Relaxed structures: P63/mmc Dy(0001) on Ibam SiSe2(010)

10 cells of Dy(0001) on 3 of SiSe2(010), with [1-100] along [100]; the film is strained by −3.0% and −4.2% in the plane and +3.1% along its normal. The learned potential PET-MAD placed the film on the substrate, for up to three pairs of terminations. DFT then relaxed up to 6 Å on each side of the interface, with the rest of the substrate held and the rest of the film rigid, and the same atoms of each slab alone.

The interface (Dy50Se48Si24), relaxed in r2SCAN+rVV10:
122
Lattice="0 6.0077 0 -17.5523 0 0 0 0 44.8" pbc="T T F"
Se -14.628 1.771 6.833
Se -8.777 1.771 6.833
Se -2.926 1.771 6.833
Se -11.704 4.267 6.843
Se -5.853 4.267 6.843
Se -0.002 4.267 6.843
Si -16.093 3.014 8.06
Si -13.165 3.014 8.063
Si -10.242 3.014 8.06
Si -7.315 3.014 8.063
Si -4.391 3.014 8.06
Si -1.464 3.014 8.063
Se -11.702 1.739 9.264
Se -5.851 1.739 9.264
Se -0.001 1.739 9.264
Se -14.63 4.278 9.273
Se -8.78 4.278 9.273
Se -2.929 4.278 9.273
Se -14.627 1.283 11.727
Se -8.776 1.283 11.727
Se -2.925 1.283 11.727
Se -11.701 4.725 11.727
Se -5.851 4.725 11.727
Se 0 4.725 11.727
Si -16.09 0 12.923
Si -13.164 0 12.923
Si -10.239 0 12.923
Si -7.313 0 12.923
Si -4.388 0 12.923
Si -1.463 0 12.923
Se -11.701 1.283 14.119
Se -5.851 1.283 14.119
Se 0 1.283 14.119
Se -14.627 4.725 14.119
Se -8.776 4.725 14.119
Se -2.925 4.725 14.119
Se -14.627 1.721 16.548
Se -8.776 1.721 16.548
Se -2.925 1.721 16.548
Se -11.701 4.287 16.548
Se -5.851 4.287 16.548
Se 0 4.287 16.548
Si -16.09 3.004 17.744
Si -13.164 3.004 17.744
Si -10.239 3.004 17.744
Si -7.313 3.004 17.744
Si -4.388 3.004 17.744
Si -1.463 3.004 17.744
Se -11.701 1.721 18.94
Se -5.851 1.721 18.94
Se 0 1.721 18.94
Se -14.627 4.287 18.94
Se -8.776 4.287 18.94
Se -2.925 4.287 18.94
Se -12.234 5.277 21.277
Se -8.784 1.013 21.355
Se -6.369 4.124 21.647
Si -10.533 0.196 22.511
Se -17.301 4.439 22.546
Se -15.31 1.418 22.57
Si -7.484 5.712 22.826
Se -3.296 5.336 22.906
Si -13.439 0.235 22.964
Si -5.284 4.308 23.717
Se -11.813 1.662 23.865
Se -9.71 4.641 23.961
Se -0.998 1.465 24.207
Si -16.671 5.999 24.176
Si -1.426 4.548 24.253
Se -4.054 2.398 24.468
Se -7.607 2.342 24.626
Se -13.791 4.595 24.551
Dy -16.321 3.046 25.004
Dy -7.484 5.745 25.666
Dy -3.855 5.872 25.756
Dy -11.354 5.663 26.173
Dy -12.842 2.686 26.441
Dy -9.476 2.779 26.54
Dy -2.099 2.884 26.502
Dy -5.776 2.833 26.607
Dy -0.517 5.834 26.637
Dy -14.868 0.087 26.664
Dy -5.892 0.411 28.976
Dy -9.351 0.473 28.983
Dy -14.807 3.506 28.996
Dy -2.516 0.559 29.14
Dy -12.856 0.557 29.195
Dy -7.669 3.508 29.339
Dy -11.252 3.602 29.264
Dy -4.033 3.588 29.321
Dy -0.528 3.552 29.26
Dy -16.495 0.61 29.473
Dy -16.444 2.536 32.03
Dy -12.933 2.536 32.03
Dy -9.423 2.536 32.03
Dy -5.913 2.536 32.03
Dy -2.402 2.536 32.03
Dy -14.689 5.54 32.03
Dy -11.178 5.54 32.03
Dy -7.668 5.54 32.03
Dy -4.157 5.54 32.03
Dy -0.647 5.54 32.03
Dy -16.445 0.518 34.978
Dy -12.934 0.518 34.978
Dy -9.424 0.518 34.978
Dy -5.913 0.518 34.978
Dy -2.403 0.518 34.978
Dy -14.689 3.522 34.978
Dy -11.179 3.522 34.978
Dy -7.668 3.522 34.978
Dy -4.158 3.522 34.978
Dy -0.647 3.522 34.978
Dy -16.444 2.531 37.805
Dy -12.934 2.531 37.805
Dy -9.423 2.531 37.805
Dy -5.913 2.531 37.805
Dy -2.402 2.531 37.805
Dy -14.689 5.535 37.805
Dy -11.179 5.535 37.805
Dy -7.668 5.535 37.805
Dy -4.158 5.535 37.805
Dy -0.647 5.535 37.805

The strained slab of P63/mmc Dy(0001) alone (Dy50), relaxed in r2SCAN+rVV10:
50
Lattice="0 6.0077 0 -17.5523 0 0 0 0 25.6" pbc="T T F"
Dy -16.434 2.615 7.142
Dy -12.923 2.615 7.142
Dy -9.413 2.615 7.142
Dy -5.902 2.615 7.142
Dy -2.392 2.615 7.142
Dy -14.678 5.619 7.142
Dy -11.168 5.619 7.142
Dy -7.657 5.619 7.142
Dy -4.147 5.619 7.142
Dy -0.637 5.619 7.142
Dy -16.433 0.6 9.929
Dy -12.923 0.6 9.929
Dy -9.413 0.6 9.929
Dy -5.902 0.6 9.929
Dy -2.392 0.6 9.929
Dy -14.678 3.604 9.929
Dy -11.168 3.604 9.929
Dy -7.657 3.604 9.929
Dy -4.147 3.604 9.929
Dy -0.636 3.604 9.929
Dy -16.433 2.617 12.8
Dy -12.922 2.617 12.8
Dy -9.412 2.617 12.8
Dy -5.902 2.617 12.8
Dy -2.391 2.617 12.8
Dy -14.678 5.621 12.8
Dy -11.167 5.621 12.8
Dy -7.657 5.621 12.8
Dy -4.146 5.621 12.8
Dy -0.636 5.621 12.8
Dy -16.433 0.599 15.748
Dy -12.923 0.599 15.748
Dy -9.413 0.599 15.748
Dy -5.902 0.599 15.748
Dy -2.392 0.599 15.748
Dy -14.678 3.603 15.748
Dy -11.168 3.603 15.748
Dy -7.657 3.603 15.748
Dy -4.147 3.603 15.748
Dy -0.636 3.603 15.748
Dy -16.433 2.612 18.576
Dy -12.923 2.612 18.576
Dy -9.412 2.612 18.576
Dy -5.902 2.612 18.576
Dy -2.392 2.612 18.576
Dy -14.678 5.616 18.576
Dy -11.168 5.616 18.576
Dy -7.657 5.616 18.576
Dy -4.147 5.616 18.576
Dy -0.636 5.616 18.576
